Relaxed structures from a DFT study of CCHCHCCHC adsorbed on Si-terminated C49-TiSi2(021) (axes a < c < b)

They can include metastable forms and reference structures, such as a clean host or a free molecule. Learned potentials proposed many of the starting structures, and made any amorphous part.

A slab (C6H3Si60Ti30), relaxed in rev-vdW-DF2 with the first 50 atoms held:
99
Lattice="11.7086 0 0 -1.6479 11.592 0 0 0 25" pbc="T T F"
Si 1.822 2.099 6
Si 10.859 4.418 6
Si 8.188 6.736 6
Si 5.517 9.055 6
Si 2.845 11.373 6
Si 8.806 2.053 6.371
Si 6.135 4.371 6.371
Si 3.464 6.689 6.371
Si 0.793 9.008 6.371
Si 9.83 11.326 6.371
Ti 7.108 0.096 7.026
Ti 4.437 2.414 7.026
Ti 1.766 4.732 7.026
Ti -0.906 7.051 7.026
Ti 8.132 9.369 7.026
Ti 11.299 2.226 7.299
Ti 8.627 4.544 7.299
Ti 5.956 6.863 7.299
Ti 3.285 9.181 7.299
Ti 0.614 11.499 7.299
Si 9.6 0.269 7.954
Si 6.929 2.587 7.954
Si 4.258 4.906 7.954
Si 1.586 7.224 7.954
Si -1.085 9.543 7.954
Si 4.876 0.222 8.325
Si 2.205 2.541 8.325
Si -0.466 4.859 8.325
Si 8.571 7.177 8.325
Si 5.9 9.496 8.325
Si 0.732 0.844 9.162
Si 9.77 3.162 9.162
Si 7.098 5.481 9.162
Si 4.427 7.799 9.162
Si 1.756 10.117 9.162
Si 7.717 0.797 9.533
Si 5.045 3.115 9.533
Si 2.374 5.434 9.533
Si -0.297 7.752 9.533
Si 8.74 10.07 9.533
Ti 3.347 1.158 10.188
Ti 0.676 3.477 10.188
Ti 9.713 5.795 10.188
Ti 7.042 8.114 10.188
Ti 4.371 10.432 10.188
Ti 10.209 0.97 10.46
Ti 7.538 3.289 10.46
Ti 4.866 5.607 10.46
Ti 2.195 7.926 10.46
Ti -0.476 10.244 10.46
Si 5.843 1.34 11.132
Si 3.161 3.655 11.133
Si 0.526 5.966 11.112
Si 9.534 8.293 11.144
Si 6.872 10.609 11.133
Si 1.147 1.323 11.51
Si 10.192 3.628 11.506
Si 7.478 5.918 11.509
Si 4.833 8.261 11.486
Si 2.175 10.6 11.519
Si 8.713 1.929 12.318
Si 3.326 6.591 12.333
Si 9.758 11.201 12.342
Si 6.005 4.264 12.356
Si 0.725 8.928 12.354
Si 10.328 6.386 12.685
Si 3.933 1.853 12.8
Si 1.222 4.15 12.817
Si 7.626 8.784 12.833
Si 4.964 11.115 12.799
Ti 11.248 2.161 13.327
Ti 8.567 4.421 13.329
Ti 3.303 9.116 13.323
Ti 0.577 11.494 13.348
Ti 5.871 6.827 13.357
Ti 6.468 2.055 13.587
Ti 3.739 4.392 13.585
Ti 7.507 11.322 13.623
Ti 0.997 6.73 13.66
Ti 10.224 8.962 13.673
Si 8.531 6.865 14.179
Si 2.112 2.454 14.342
Si -0.584 4.706 14.348
Si 4.82 0.174 14.359
Si 5.803 9.454 14.359
Si 8.872 2.131 14.644
Si 6.106 4.458 14.722
Si 3.486 6.8 14.656
Si 1.159 9.274 14.742
Si 9.958 11.403 14.659
C 7.115 5.979 15.085
C -0.107 7.983 15.084
C 9.244 7.592 15.745
C 10.521 8.121 15.978
C 7.192 6.57 16.415
C 8.215 7.439 16.73
H -1.051 8.687 16.915
H 6.439 6.301 17.163
H 8.307 7.882 17.727

A slab (C6H3Si60Ti30), relaxed in rev-vdW-DF2 with the first 50 atoms held:
99
Lattice="11.7086 0 0 -1.6479 11.592 0 0 0 25" pbc="T T F"
Si 1.822 2.099 6
Si 10.859 4.418 6
Si 8.188 6.736 6
Si 5.517 9.055 6
Si 2.845 11.373 6
Si 8.806 2.053 6.371
Si 6.135 4.371 6.371
Si 3.464 6.689 6.371
Si 0.793 9.008 6.371
Si 9.83 11.326 6.371
Ti 7.108 0.096 7.026
Ti 4.437 2.414 7.026
Ti 1.766 4.732 7.026
Ti -0.906 7.051 7.026
Ti 8.132 9.369 7.026
Ti 11.299 2.226 7.299
Ti 8.627 4.544 7.299
Ti 5.956 6.863 7.299
Ti 3.285 9.181 7.299
Ti 0.614 11.499 7.299
Si 9.6 0.269 7.954
Si 6.929 2.587 7.954
Si 4.258 4.906 7.954
Si 1.586 7.224 7.954
Si -1.085 9.543 7.954
Si 4.876 0.222 8.325
Si 2.205 2.541 8.325
Si -0.466 4.859 8.325
Si 8.571 7.177 8.325
Si 5.9 9.496 8.325
Si 0.732 0.844 9.162
Si 9.77 3.162 9.162
Si 7.098 5.481 9.162
Si 4.427 7.799 9.162
Si 1.756 10.117 9.162
Si 7.717 0.797 9.533
Si 5.045 3.115 9.533
Si 2.374 5.434 9.533
Si -0.297 7.752 9.533
Si 8.74 10.07 9.533
Ti 3.347 1.158 10.188
Ti 0.676 3.477 10.188
Ti 9.713 5.795 10.188
Ti 7.042 8.114 10.188
Ti 4.371 10.432 10.188
Ti 10.209 0.97 10.46
Ti 7.538 3.289 10.46
Ti 4.866 5.607 10.46
Ti 2.195 7.926 10.46
Ti -0.476 10.244 10.46
Si 3.181 3.649 11.147
Si 0.503 5.98 11.139
Si 9.533 8.291 11.118
Si 6.852 10.596 11.103
Si 5.85 1.348 11.168
Si 1.156 1.295 11.494
Si 10.177 3.639 11.485
Si 7.493 5.923 11.496
Si 4.823 8.26 11.503
Si 2.137 10.596 11.507
Si 8.733 1.949 12.321
Si 3.351 6.563 12.319
Si 0.648 8.9 12.336
Si 6.061 4.185 12.354
Si 9.694 11.232 12.367
Si 1.298 4.187 12.831
Si 10.309 6.478 12.801
Si 7.604 8.762 12.752
Si 4.901 11.076 12.763
Si 3.962 1.821 12.851
Ti 11.36 2.245 13.265
Ti 8.594 4.501 13.311
Ti 5.906 6.775 13.305
Ti 3.211 9.141 13.32
Ti 0.554 11.475 13.372
Ti 3.836 4.378 13.631
Ti 1.126 6.75 13.638
Ti 7.414 11.323 13.55
Ti 10.066 9.002 13.653
Ti 6.627 1.882 13.819
Si 8.411 6.987 14.247
Si 5.734 9.292 14.195
Si 4.767 0.068 14.377
Si 2.16 2.481 14.38
Si -0.514 4.838 14.376
Si 3.569 6.788 14.63
Si 9.258 2.325 14.65
Si 6.279 4.393 14.667
Si 0.927 9.212 14.69
Si 11.521 0.295 14.817
C -0.592 10.33 15.147
C 8.135 0.967 15.18
C 8.408 10.985 15.632
C 7.034 11.413 15.817
C 10.285 9.475 15.986
C 8.923 9.755 16.143
H 6.397 10.757 16.431
H -1.013 8.594 16.487
H 8.297 9.084 16.742
